Relaxed point defects in Sb2AsS2 (C2/m)

Each is one defect in a periodic cell, named by the atoms that it adds and removes. Nearby atoms may have rearranged, and its site needn't be the most stable one. Unless it was free, the lattice is the bulk crystal's, which may come from another functional.

One Sb vacancy (As12S24Sb23), relaxed in r2SCAN+rVV10:
59
Lattice="-10.8852 0 0.1349 0 -11.851 0 16.2333 -11.851 11.2126" pbc="T T T"
S -1.474 -9.897 0.849
S -6.977 -11.833 0.943
Sb -3.975 -9.901 0.943
S -6.935 -7.915 0.915
S -1.524 -5.947 0.903
S -6.935 -3.945 0.933
S -1.47 -1.921 0.923
Sb 1.483 -7.934 1.085
Sb 1.505 -3.945 1.096
Sb -3.884 -2.108 1.105
Sb 1.492 -11.848 1.174
Sb -3.928 -6.003 1.397
S 1.744 -13.806 2.979
S 1.739 -9.874 2.982
S 1.724 -5.919 2.975
S -3.677 -3.979 3.047
S -3.698 -7.9 3.074
Sb 4.134 -13.802 3.713
Sb 4.136 -9.867 3.716
Sb -1.286 -7.952 3.738
Sb 4.091 -5.913 3.694
Sb -1.248 -3.873 3.743
S -1.81 -11.827 3.986
As 3.869 -15.792 5.513
As -1.594 -13.592 5.467
As 3.884 -11.836 5.541
As -1.598 -10.071 5.479
As 3.874 -7.878 5.522
As -1.53 -5.911 5.556
As 6.946 -17.766 5.741
As 6.891 -13.803 5.74
As 1.449 -15.761 5.799
As 1.474 -11.823 5.817
As 6.888 -9.871 5.758
As 1.461 -7.912 5.838
Sb 6.686 -15.791 7.549
Sb 6.695 -19.733 7.567
Sb 1.139 -17.747 7.586
Sb 1.235 -13.79 7.628
Sb 6.623 -11.845 7.568
Sb 1.265 -9.885 7.67
S 9.082 -19.761 8.28
S 9.071 -15.76 8.276
S 9.015 -11.857 8.298
S 3.614 -13.855 8.381
S 3.655 -9.871 8.391
S 3.499 -17.739 8.457
Sb 9.265 -13.815 10.127
Sb 9.284 -21.731 10.174
Sb 9.318 -17.785 10.188
Sb 3.862 -15.835 10.216
Sb 3.923 -11.874 10.221
Sb 3.933 -19.84 10.318
S 12.34 -11.83 10.335
S 6.825 -21.69 10.481
S 12.289 -19.913 10.485
S 6.884 -17.768 10.451
S 12.275 -15.664 10.49
S 6.84 -13.844 10.473
